Relaxed structures from a DFT study of Ta(CH3)3Cl adsorbed on Si-terminated TaSi2(10-12)

They can include metastable forms and reference structures, such as a clean host or a free molecule. Learned potentials proposed many of the starting structures, and made any amorphous part.

A slab (C3ClH9Si60Ta28), relaxed in rev-vdW-DF2 with the first 45 atoms held:
101
Lattice="14.3049 0 0 -4.6427 10.6756 0 0 0 25" pbc="T T F"
Si 10.787 1.638 6
Si 6.519 2.264 6.038
Si -0.298 5.197 6
Si 9.74 5.822 6.038
Si 2.923 8.755 6
Si -1.344 9.381 6.038
Si 13.721 0.529 6.488
Si 2.636 4.087 6.488
Si 5.857 7.646 6.488
Ta 8.317 0.564 6.88
Si 4.068 1.101 6.86
Ta 11.538 4.123 6.88
Si 7.289 4.66 6.86
Ta 0.454 7.681 6.88
Si 10.509 8.218 6.86
Ta 0.257 3.004 7.31
Ta 3.478 6.563 7.31
Ta 6.698 10.121 7.31
Ta 1.67 0.107 7.74
Ta 4.891 3.665 7.74
Ta 8.112 7.224 7.74
Si 9.069 3.049 7.759
Si -2.015 6.607 7.759
Si 1.205 10.166 7.759
Si 12.182 1.921 8.132
Si 1.098 5.48 8.132
Si 4.319 9.038 8.132
Si 6.761 2.045 8.581
Si 2.493 2.671 8.62
Si 9.981 5.604 8.581
Si 5.714 6.229 8.62
Si -1.103 9.162 8.581
Si 8.935 9.788 8.62
Si 9.695 0.936 9.069
Si -1.389 4.494 9.069
Si 1.831 8.053 9.069
Si 0.042 1.508 9.442
Si 3.263 5.067 9.442
Si 6.483 8.625 9.442
Ta 4.291 0.971 9.461
Ta 7.512 4.53 9.461
Ta 10.733 8.088 9.461
Ta 10.536 3.411 9.891
Ta -0.548 6.97 9.891
Ta 2.672 10.528 9.891
Ta 11.954 0.519 10.322
Si 5.043 3.43 10.314
Ta 0.868 4.078 10.293
Si 8.303 7.021 10.337
Ta 4.067 7.628 10.28
Si -2.818 10.551 10.307
Si 8.192 2.316 10.702
Si 11.383 5.891 10.719
Si 0.312 9.435 10.688
Si 12.776 3.084 11.146
Si 2.712 2.455 11.238
Si 5.872 5.99 11.233
Si 1.684 6.638 11.159
Si 9.16 9.57 11.207
Si 4.919 10.193 11.188
Si 5.659 1.355 11.713
Si -2.246 8.466 11.743
Si 8.845 4.925 11.809
Ta 0.3 1.44 12.003
Ta 3.478 4.96 12.018
Ta 6.715 8.523 12
Si 10.423 1.914 12.189
Si -0.677 5.491 12.19
Si 2.481 9.039 12.163
Ta 3.33 0.225 12.384
Ta 6.536 3.763 12.38
Ta 9.716 7.393 12.523
Ta 7.922 0.885 12.848
Ta 11.142 4.466 12.845
Ta 0.034 8.036 12.83
Si 1.111 3.872 12.929
Si 4.296 7.441 12.889
Si 12.301 0.368 12.968
Si 4.129 2.67 13.242
Si 7.259 6.281 13.18
Si -3.727 9.877 13.208
Si 12.948 2.818 13.561
Si 8.938 3.198 13.624
Si 1.687 6.237 13.566
Si -2.194 6.846 13.621
Si 5.052 9.782 13.646
Si 1.008 10.429 13.626
H 6.245 4.196 14.525
C 6.625 5.254 14.675
Ta 7.553 9.171 14.728
H 5.753 5.764 15.113
H 7.433 5.153 15.415
Cl 9.144 7.479 15.357
H 13.738 0.667 15.734
H 5.089 7.964 15.749
C 12.838 0.105 16.03
C 5.982 8.502 16.105
H 12.027 0.834 16.2
H 5.63 9.359 16.703
H 6.534 7.818 16.781
H 8.411 10.277 16.994

A slab (C3ClH9Si60Ta28), relaxed in rev-vdW-DF2 with the first 45 atoms held:
101
Lattice="14.3049 0 0 -4.6427 10.6756 0 0 0 25" pbc="T T F"
Si 10.787 1.638 6
Si 6.519 2.264 6.038
Si -0.298 5.197 6
Si 9.74 5.822 6.038
Si 2.923 8.755 6
Si -1.344 9.381 6.038
Si 13.721 0.529 6.488
Si 2.636 4.087 6.488
Si 5.857 7.646 6.488
Ta 8.317 0.564 6.88
Si 4.068 1.101 6.86
Ta 11.538 4.123 6.88
Si 7.289 4.66 6.86
Ta 0.454 7.681 6.88
Si 10.509 8.218 6.86
Ta 0.257 3.004 7.31
Ta 3.478 6.563 7.31
Ta 6.698 10.121 7.31
Ta 1.67 0.107 7.74
Ta 4.891 3.665 7.74
Ta 8.112 7.224 7.74
Si 9.069 3.049 7.759
Si -2.015 6.607 7.759
Si 1.205 10.166 7.759
Si 12.182 1.921 8.132
Si 1.098 5.48 8.132
Si 4.319 9.038 8.132
Si 6.761 2.045 8.581
Si 2.493 2.671 8.62
Si 9.981 5.604 8.581
Si 5.714 6.229 8.62
Si -1.103 9.162 8.581
Si 8.935 9.788 8.62
Si 9.695 0.936 9.069
Si -1.389 4.494 9.069
Si 1.831 8.053 9.069
Si 0.042 1.508 9.442
Si 3.263 5.067 9.442
Si 6.483 8.625 9.442
Ta 4.291 0.971 9.461
Ta 7.512 4.53 9.461
Ta 10.733 8.088 9.461
Ta 10.536 3.411 9.891
Ta -0.548 6.97 9.891
Ta 2.672 10.528 9.891
Si 5.042 3.441 10.298
Ta 0.855 4.078 10.321
Si 8.261 6.995 10.305
Ta 4.085 7.641 10.29
Si -2.822 10.578 10.304
Ta 11.951 0.534 10.369
Si 8.141 2.331 10.685
Si 11.403 5.861 10.735
Si 0.312 9.455 10.696
Si 1.689 6.614 11.116
Si 9.204 9.567 11.133
Si 2.705 2.455 11.222
Si 12.764 3.125 11.203
Si 5.921 6.013 11.227
Si 4.939 10.218 11.197
Si 5.628 1.369 11.714
Si 8.898 4.923 11.729
Si -2.183 8.485 11.668
Ta 0.289 1.427 12.009
Ta 3.5 4.97 12.03
Ta 6.715 8.498 12.024
Si 10.286 1.932 12.112
Si 2.541 9.048 12.185
Si -0.672 5.448 12.305
Ta 3.298 0.249 12.381
Ta 6.532 3.792 12.363
Ta 9.734 7.376 12.384
Ta 7.88 0.902 12.838
Ta 0.071 8.047 12.839
Si 1.227 3.889 12.931
Si 4.371 7.407 12.918
Ta 11.187 4.44 12.96
Si 4.12 2.676 13.234
Si 7.349 6.205 13.227
Si 8.031 10.411 13.171
Si -3.774 9.819 13.257
Si 12.307 2.018 13.432
Si 1.955 6.494 13.519
Si -2.302 6.914 13.549
Si 8.778 3.284 13.575
Si 4.847 9.74 13.589
Si 0.973 10.461 13.617
Ta -0.612 3.728 14.735
H -0.368 8.249 14.914
H 10.614 4.492 15.028
C -1.396 7.763 15.013
H -0.128 0.948 15.44
C 11.681 4.442 15.414
H -2.024 8.582 15.389
C 0.057 1.966 15.808
H -1.211 7.018 15.8
H 1.149 2.087 15.947
H 11.799 5.352 16.019
H 11.578 3.57 16.096
Cl 0.36 5.053 16.417
H -0.41 2.066 16.808

A slab (C3ClH9Si60Ta28), relaxed in rev-vdW-DF2 with the first 45 atoms held:
101
Lattice="14.3049 0 0 -4.6427 10.6756 0 0 0 25" pbc="T T F"
Si 10.787 1.638 6
Si 6.519 2.264 6.038
Si -0.298 5.197 6
Si 9.74 5.822 6.038
Si 2.923 8.755 6
Si -1.344 9.381 6.038
Si 13.721 0.529 6.488
Si 2.636 4.087 6.488
Si 5.857 7.646 6.488
Ta 8.317 0.564 6.88
Si 4.068 1.101 6.86
Ta 11.538 4.123 6.88
Si 7.289 4.66 6.86
Ta 0.454 7.681 6.88
Si 10.509 8.218 6.86
Ta 0.257 3.004 7.31
Ta 3.478 6.563 7.31
Ta 6.698 10.121 7.31
Ta 1.67 0.107 7.74
Ta 4.891 3.665 7.74
Ta 8.112 7.224 7.74
Si 9.069 3.049 7.759
Si -2.015 6.607 7.759
Si 1.205 10.166 7.759
Si 12.182 1.921 8.132
Si 1.098 5.48 8.132
Si 4.319 9.038 8.132
Si 6.761 2.045 8.581
Si 2.493 2.671 8.62
Si 9.981 5.604 8.581
Si 5.714 6.229 8.62
Si -1.103 9.162 8.581
Si 8.935 9.788 8.62
Si 9.695 0.936 9.069
Si -1.389 4.494 9.069
Si 1.831 8.053 9.069
Si 0.042 1.508 9.442
Si 3.263 5.067 9.442
Si 6.483 8.625 9.442
Ta 4.291 0.971 9.461
Ta 7.512 4.53 9.461
Ta 10.733 8.088 9.461
Ta 10.536 3.411 9.891
Ta -0.548 6.97 9.891
Ta 2.672 10.528 9.891
Ta 11.938 0.519 10.302
Ta 0.866 4.067 10.312
Si 8.263 7.003 10.305
Ta 4.091 7.622 10.297
Si -2.8 10.553 10.336
Si 5.073 3.445 10.35
Si 8.16 2.321 10.748
Si 11.397 5.886 10.688
Si 0.309 9.441 10.699
Si 2.68 2.389 11.18
Si 12.777 3.078 11.166
Si 1.679 6.654 11.169
Si 9.138 9.567 11.217
Si 4.901 10.218 11.178
Si 5.93 5.999 11.252
Si 8.88 4.907 11.677
Si -2.224 8.495 11.739
Si 5.661 1.343 11.765
Ta 0.273 1.398 12.023
Ta 3.496 5.022 11.971
Ta 6.73 8.536 11.999
Si 2.586 9.021 12.135
Si 10.39 1.913 12.223
Si -0.702 5.449 12.168
Ta 9.774 7.348 12.373
Ta 3.315 0.223 12.512
Ta 6.507 3.803 12.556
Ta 11.138 4.464 12.826
Ta 0.034 7.954 12.79
Si 12.215 0.258 12.94
Ta 7.92 0.924 12.977
Si 1.169 3.751 12.97
Si 4.347 7.33 12.964
Si 3.921 2.887 13.168
Si 7.462 6.32 13.167
Si -3.812 9.784 13.235
Si 4.899 9.643 13.541
Si 12.746 2.626 13.568
Si 8.908 3.418 13.602
Si 1.556 6.07 13.567
Si -2.209 6.841 13.606
Si 1.055 10.089 13.612
H 5.958 4.729 14.4
Ta 5.393 1.63 14.785
H 8.531 0.861 15.001
C 5.987 3.788 15.038
Cl 3.148 0.502 15.114
C 7.57 1.318 15.402
H 5.031 3.955 15.579
H 6.83 3.943 15.726
H 7.924 2.206 15.945
H 7.297 0.527 16.128
C 5.145 1.745 16.969
H 4.188 2.232 17.219
H 5.096 0.72 17.377
H 5.955 2.286 17.481

A slab (C3ClH9Si60Ta28), relaxed in rev-vdW-DF2 with the first 45 atoms held:
101
Lattice="14.3049 0 0 -4.6427 10.6756 0 0 0 25" pbc="T T F"
Si 10.787 1.638 6
Si 6.519 2.264 6.038
Si -0.298 5.197 6
Si 9.74 5.822 6.038
Si 2.923 8.755 6
Si -1.344 9.381 6.038
Si 13.721 0.529 6.488
Si 2.636 4.087 6.488
Si 5.857 7.646 6.488
Ta 8.317 0.564 6.88
Si 4.068 1.101 6.86
Ta 11.538 4.123 6.88
Si 7.289 4.66 6.86
Ta 0.454 7.681 6.88
Si 10.509 8.218 6.86
Ta 0.257 3.004 7.31
Ta 3.478 6.563 7.31
Ta 6.698 10.121 7.31
Ta 1.67 0.107 7.74
Ta 4.891 3.665 7.74
Ta 8.112 7.224 7.74
Si 9.069 3.049 7.759
Si -2.015 6.607 7.759
Si 1.205 10.166 7.759
Si 12.182 1.921 8.132
Si 1.098 5.48 8.132
Si 4.319 9.038 8.132
Si 6.761 2.045 8.581
Si 2.493 2.671 8.62
Si 9.981 5.604 8.581
Si 5.714 6.229 8.62
Si -1.103 9.162 8.581
Si 8.935 9.788 8.62
Si 9.695 0.936 9.069
Si -1.389 4.494 9.069
Si 1.831 8.053 9.069
Si 0.042 1.508 9.442
Si 3.263 5.067 9.442
Si 6.483 8.625 9.442
Ta 4.291 0.971 9.461
Ta 7.512 4.53 9.461
Ta 10.733 8.088 9.461
Ta 10.536 3.411 9.891
Ta -0.548 6.97 9.891
Ta 2.672 10.528 9.891
Ta 11.948 0.528 10.315
Si 5.042 3.442 10.307
Ta 0.864 4.074 10.32
Si 8.267 6.998 10.306
Ta 4.086 7.635 10.306
Si -2.815 10.572 10.302
Si 8.178 2.325 10.696
Si 11.393 5.873 10.747
Si 0.315 9.449 10.704
Si 1.698 6.633 11.144
Si 12.777 3.095 11.157
Si 9.142 9.58 11.241
Si 4.919 10.202 11.172
Si 2.705 2.458 11.251
Si 5.915 6.016 11.257
Si 5.64 1.359 11.728
Si 8.909 4.922 11.726
Si -2.18 8.504 11.652
Ta 0.299 1.407 12.006
Ta 3.487 4.964 12.026
Ta 6.727 8.523 12.035
Si -0.716 5.45 12.084
Si 10.419 1.916 12.217
Si 2.533 9.053 12.193
Ta 3.318 0.239 12.39
Ta 6.556 3.792 12.367
Ta 9.755 7.371 12.392
Ta 7.908 0.909 12.84
Ta 0.074 8.008 12.818
Si 4.332 7.425 12.943
Si 12.22 0.246 12.958
Si 1.107 3.948 12.971
Ta 11.223 4.505 13.004
Si 4.125 2.685 13.236
Si 7.375 6.228 13.231
Si -3.711 9.804 13.216
Si 12.866 2.604 13.521
Si 8.827 3.274 13.569
Si -2.296 7.079 13.604
Si 4.905 9.788 13.586
Si 0.994 10.413 13.623
Si 1.946 6.432 13.685
Ta -0.633 5.286 14.802
H 10.526 4.704 14.95
C 11.542 4.834 15.469
Cl 2.096 5.707 15.748
H 0.812 3.128 15.992
C -0.189 3.56 16.136
H 11.58 3.946 16.116
H 11.306 5.723 16.074
H -0.913 2.728 16.186
H 0.074 7.679 16.193
C -0.659 6.876 16.358
H -1.637 7.359 16.502
H -0.206 4.043 17.134
H -0.382 6.366 17.301

A slab (C3ClH9Si60Ta28), relaxed in rev-vdW-DF2 with the first 45 atoms held:
101
Lattice="14.3049 0 0 -4.6427 10.6756 0 0 0 25" pbc="T T F"
Si 10.787 1.638 6
Si 6.519 2.264 6.038
Si -0.298 5.197 6
Si 9.74 5.822 6.038
Si 2.923 8.755 6
Si -1.344 9.381 6.038
Si 13.721 0.529 6.488
Si 2.636 4.087 6.488
Si 5.857 7.646 6.488
Ta 8.317 0.564 6.88
Si 4.068 1.101 6.86
Ta 11.538 4.123 6.88
Si 7.289 4.66 6.86
Ta 0.454 7.681 6.88
Si 10.509 8.218 6.86
Ta 0.257 3.004 7.31
Ta 3.478 6.563 7.31
Ta 6.698 10.121 7.31
Ta 1.67 0.107 7.74
Ta 4.891 3.665 7.74
Ta 8.112 7.224 7.74
Si 9.069 3.049 7.759
Si -2.015 6.607 7.759
Si 1.205 10.166 7.759
Si 12.182 1.921 8.132
Si 1.098 5.48 8.132
Si 4.319 9.038 8.132
Si 6.761 2.045 8.581
Si 2.493 2.671 8.62
Si 9.981 5.604 8.581
Si 5.714 6.229 8.62
Si -1.103 9.162 8.581
Si 8.935 9.788 8.62
Si 9.695 0.936 9.069
Si -1.389 4.494 9.069
Si 1.831 8.053 9.069
Si 0.042 1.508 9.442
Si 3.263 5.067 9.442
Si 6.483 8.625 9.442
Ta 4.291 0.971 9.461
Ta 7.512 4.53 9.461
Ta 10.733 8.088 9.461
Ta 10.536 3.411 9.891
Ta -0.548 6.97 9.891
Ta 2.672 10.528 9.891
Ta 11.957 0.514 10.334
Si 5.043 3.43 10.315
Ta 0.865 4.076 10.297
Si 8.303 7.001 10.34
Ta 4.065 7.639 10.299
Si -2.816 10.549 10.313
Si 8.183 2.332 10.699
Si 11.384 5.886 10.719
Si 0.311 9.437 10.689
Si 12.774 3.069 11.158
Si 5.881 5.992 11.186
Si 1.688 6.636 11.16
Si 9.15 9.559 11.202
Si 4.926 10.218 11.174
Si 2.706 2.456 11.252
Si 5.661 1.353 11.717
Si -2.231 8.45 11.729
Si 8.854 4.935 11.776
Ta 0.297 1.423 12.013
Ta 3.497 4.963 12.026
Ta 6.706 8.503 12.027
Si 2.477 9.029 12.141
Si 10.428 1.881 12.248
Si -0.67 5.472 12.189
Ta 3.335 0.223 12.389
Ta 6.537 3.772 12.398
Ta 9.731 7.39 12.512
Ta 7.94 0.886 12.804
Ta 11.144 4.452 12.84
Ta 0.045 8.03 12.827
Si 1.128 3.845 12.934
Si 4.258 7.451 12.931
Si 12.308 0.278 13.02
Si 4.156 2.663 13.232
Si 7.153 6.203 13.21
Si -3.714 9.844 13.192
Si 12.889 2.747 13.57
Si 8.886 3.247 13.629
Si 1.705 6.234 13.566
Si -2.169 6.829 13.617
Si 1.032 10.422 13.624
Si 5.027 9.758 13.724
Ta 7.495 8.761 14.729
Cl 9.222 7.085 15.135
H 10.144 0.633 15.533
C 5.599 10.213 15.571
H 5.149 7.489 15.799
H 9.874 9.882 15.778
H 13.278 0.458 16.019
C 6.223 7.507 16.044
C 8.803 10.046 15.989
H 6.573 6.466 16.095
H 6.564 10.068 16.127
H 4.823 9.786 16.224
H 8.644 9.644 17.012
H 6.321 7.935 17.061
